Relaxed surfaces of Mn2FeSi (F-43m)

Miller indices refer to the conventional cell with roughly a = 5.6 Å. A slab's termination, or an adsorbate's site, needn't be the most stable one. Unless it was free, the lattice is the bulk crystal's, which may come from another functional.

A (110) slab with FeSi3 beyond the crystal's formula (6 Fe, 10 Mn and 8 Si atoms, net moment 5.3 μB), relaxed in r2SCAN:
24
Lattice="3.997 0 0 0 5.6527 0 0 0 24.2726" pbc="T T F"
Mn 0 5.649 6.933
Si 1.999 1.527 7.066
Fe 0 2.76 7.151
Si 1.999 4.136 7.191
Fe 1.999 0.071 9.024
Mn 0 4.246 9.114
Si 0 1.431 9.233
Mn 1.999 2.82 9.173
Mn 1.999 1.399 11.129
Si 1.999 4.239 11.096
Fe 0 2.827 11.159
Mn 0 5.638 11.151
Fe 1.999 0.001 13.114
Mn 1.999 2.811 13.121
Mn 0 4.226 13.143
Si 0 1.413 13.176
Si 1.999 4.257 15.039
Mn 0 5.646 15.1
Mn 1.999 1.42 15.158
Fe 0 2.897 15.249
Si 0 1.31 17.082
Fe 1.999 5.586 17.122
Si 0 4.353 17.206
Mn 1.999 2.823 17.34

A (110) slab with FeSi3 beyond the crystal's formula (12 Fe, 22 Mn and 14 Si atoms, net moment 16 μB), relaxed in r2SCAN:
48
Lattice="6.9231 0 0 2.3077 6.5271 0 0 0 24.2726" pbc="T T F"
Mn 4.522 3.371 6.921
Si 4.691 5.766 6.937
Mn 2.375 6.403 6.926
Mn 6.908 2.438 7.039
Fe 2.386 1.561 7.118
Si 2.101 3.933 7.127
Fe 6.881 4.993 7.121
Si 4.706 0.88 7.175
Fe 3.532 4.947 8.99
Mn 3.464 0.002 9.141
Mn 3.461 2.485 9.106
Mn 8.106 5.693 9.114
Si 1.117 0.834 9.158
Fe 5.772 1.63 9.165
Mn 8.037 3.234 9.156
Si 5.777 4.039 9.166
Fe 2.308 1.638 11.113
Mn 4.614 3.266 11.138
Si 2.33 4.1 11.128
Fe 6.93 4.893 11.131
Mn 4.6 5.699 11.118
Mn 9.226 6.52 11.142
Si 4.626 0.818 11.158
Mn 6.916 2.443 11.172
Si 1.164 0.818 13.114
Mn 3.454 2.443 13.101
Mn 8.075 3.266 13.135
Si 5.792 4.1 13.145
Fe 3.468 4.893 13.142
Mn 5.765 6.52 13.13
Fe 5.769 1.638 13.16
Mn 8.062 5.699 13.155
Mn 0.003 0.002 15.132
Si 4.578 0.834 15.115
Fe 2.31 1.63 15.108
Mn 4.575 3.234 15.117
Si 2.315 4.039 15.106
Mn 6.923 2.485 15.167
Mn 4.645 5.693 15.159
Fe 6.994 4.947 15.283
Si 1.244 0.88 17.097
Si 5.562 3.933 17.146
Fe 5.847 1.561 17.155
Mn 3.447 2.438 17.233
Fe 3.42 4.993 17.151
Si 8.153 5.766 17.335
Mn 5.837 6.403 17.347
Mn 7.984 3.371 17.351

A (110) slab (6 Fe, 12 Mn and 6 Si atoms, net moment 10.3 μB), relaxed in r2SCAN:
24
Lattice="3.997 0 0 0 5.6527 0 0 0 24.2726" pbc="T T F"
Mn 0 5.641 6.947
Mn 1.999 1.44 7.059
Fe 0 2.918 7.083
Si 1.999 4.172 7.144
Fe 1.999 0.005 9.115
Si 0 1.397 9.103
Mn 1.999 2.798 9.147
Mn 0 4.239 9.121
Mn 0 0.001 11.132
Mn 1.999 1.403 11.148
Fe 0 2.824 11.126
Si 1.999 4.251 11.14
Si 0 1.425 13.133
Mn 1.999 2.827 13.14
Mn 0 4.229 13.124
Fe 1.999 5.65 13.146
Mn 0 5.624 15.126
Mn 1.999 1.413 15.151
Fe 0 2.831 15.158
Si 1.999 4.224 15.169
Si 0 1.346 17.128
Fe 1.999 0.091 17.19
Mn 0 4.267 17.214
Mn 1.999 2.814 17.325

A (110) slab with Fe3Si beyond the crystal's formula (14 Fe, 22 Mn and 12 Si atoms, net moment 26.2 μB), relaxed in r2SCAN:
48
Lattice="5.6527 0 0 0 7.9941 0 0 0 24.2726" pbc="T T F"
Fe 2.937 3.997 6.95
Mn 0.024 0 6.96
Fe 2.973 0.001 7.027
Mn 1.402 2.006 7.083
Si 4.266 2.045 7.133
Mn 1.404 5.989 7.082
Si 4.265 5.95 7.133
Fe 0.042 3.998 7.166
Si 1.401 0.001 9.131
Mn 4.218 0.001 9.116
Mn 2.794 2.007 9.11
Fe 5.637 1.994 9.144
Si 1.357 3.998 9.122
Mn 4.196 3.998 9.088
Mn 2.793 5.989 9.111
Fe 5.637 6.002 9.143
Mn 5.637 0.001 11.134
Mn 1.401 1.998 11.144
Si 4.225 1.991 11.137
Fe 2.814 4 11.122
Mn 5.626 3.996 11.126
Mn 1.395 5.996 11.145
Si 4.229 6.003 11.137
Fe 2.814 7.992 11.133
Si 1.399 0.007 13.135
Mn 4.227 0 13.128
Mn 2.811 1.997 13.138
Fe 5.64 2.001 13.14
Si 1.402 3.989 13.136
Mn 4.221 3.997 13.128
Mn 2.799 5.997 13.147
Fe 5.641 5.993 13.151
Fe 2.811 0.004 15.128
Si 4.227 1.998 15.142
Fe 2.811 3.991 15.13
Mn 1.391 1.998 15.157
Mn 5.619 4.004 15.162
Mn 1.369 5.995 15.184
Si 4.183 5.995 15.15
Mn 5.62 7.986 15.163
Si 1.438 4.042 17.139
Fe 2.868 5.994 17.107
Si 1.439 7.948 17.139
Fe 0.147 1.997 17.246
Mn 4.23 4.003 17.191
Mn 4.228 7.987 17.19
Mn 2.85 1.998 17.313
Fe 0.111 5.996 17.323

A (110) slab with Mn6Si2 beyond the crystal's formula (10 Fe, 26 Mn and 12 Si atoms, net moment 26.6 μB), relaxed in r2SCAN:
48
Lattice="5.6527 0 0 0 7.9941 0 0 0 24.2726" pbc="T T F"
Mn 3.044 3.987 6.073
Mn 0.044 3.991 6.935
Mn 0.03 7.983 6.979
Mn 1.483 2.02 7.075
Si 4.189 1.975 7.134
Mn 1.491 5.957 7.078
Si 4.183 6.002 7.138
Fe 2.914 7.987 7.141
Mn 4.135 3.992 8.933
Fe 5.643 2.022 9.108
Si 1.375 3.992 9.128
Fe 5.644 5.962 9.105
Mn 2.79 1.971 9.163
Mn 2.79 6.016 9.177
Si 1.362 7.991 9.151
Mn 4.26 7.99 9.162
Mn 1.389 1.993 11.148
Fe 2.824 4.003 11.076
Mn 5.594 3.993 11.093
Fe 2.803 7.981 11.135
Si 4.233 1.963 11.157
Mn 1.369 5.995 11.159
Si 4.256 6.027 11.168
Mn 5.641 7.993 11.154
Si 1.406 0.036 13.115
Mn 4.215 0.006 13.125
Mn 2.814 2 13.118
Fe 5.629 2.011 13.138
Si 1.43 3.966 13.105
Mn 4.195 3.997 13.113
Mn 2.768 6 13.18
Fe 5.65 5.99 13.197
Mn 5.616 0.027 15.11
Mn 1.433 2.003 15.111
Si 4.188 2.001 15.122
Mn 5.616 3.977 15.096
Si 4.201 6 15.144
Fe 2.818 4.03 15.167
Fe 2.817 7.971 15.165
Mn 1.309 6.001 15.34
Si 1.362 0.023 17.139
Fe 0.088 2.005 17.132
Si 1.356 3.99 17.134
Mn 4.318 4.036 17.194
Mn 4.309 7.973 17.198
Mn 2.857 2.01 17.294
Mn 2.871 6.002 17.337
Mn 0.218 6.005 18.2

A (110) slab with Fe3Si beyond the crystal's formula (8 Fe, 10 Mn and 6 Si atoms, net moment 15.3 μB), relaxed in r2SCAN:
24
Lattice="3.997 0 0 0 5.6527 0 0 0 24.2726" pbc="T T F"
Fe 0 2.981 6.947
Mn 1.999 1.388 7.067
Si 1.999 4.33 7.13
Fe 0 0.05 7.164
Si 0 1.359 9.118
Mn 1.999 2.786 9.087
Mn 0 4.192 9.095
Fe 1.999 5.626 9.17
Mn 1.999 1.394 11.146
Fe 0 2.804 11.125
Si 1.999 4.211 11.132
Mn 0 5.621 11.128
Si 0 1.384 13.14
Mn 1.999 2.794 13.145
Mn 0 4.221 13.127
Fe 1.999 5.63 13.148
Fe 0 2.799 15.102
Mn 1.999 1.366 15.177
Si 1.999 4.186 15.154
Mn 0 5.613 15.186
Si 0 1.504 17.143
Fe 1.999 2.877 17.108
Mn 0 4.215 17.206
Fe 1.999 0.154 17.326

A (110) slab with Mn6Si2 beyond the crystal's formula (4 Fe, 14 Mn and 6 Si atoms, net moment 18 μB), relaxed in r2SCAN:
24
Lattice="3.997 0 0 0 5.6527 0 0 0 24.2726" pbc="T T F"
Mn 0 2.989 6.441
Mn 0 0.064 7.091
Mn 1.999 1.396 7.132
Si 1.999 4.327 7.111
Mn 1.999 2.789 9.095
Mn 0 4.162 9.05
Fe 1.999 5.632 9.149
Si 0 1.401 9.186
Mn 1.999 1.389 11.134
Fe 0 2.8 11.143
Si 1.999 4.194 11.113
Mn 0 5.599 11.124
Mn 1.999 2.773 13.149
Mn 0 4.216 13.138
Fe 1.999 5.626 13.129
Si 0 1.368 13.159
Fe 0 2.806 15.124
Si 1.999 4.227 15.087
Mn 1.999 1.335 15.222
Mn 0 5.615 15.178
Mn 0 4.222 17.141
Si 0 1.501 17.162
Mn 1.999 2.89 17.182
Mn 1.999 0.163 17.832
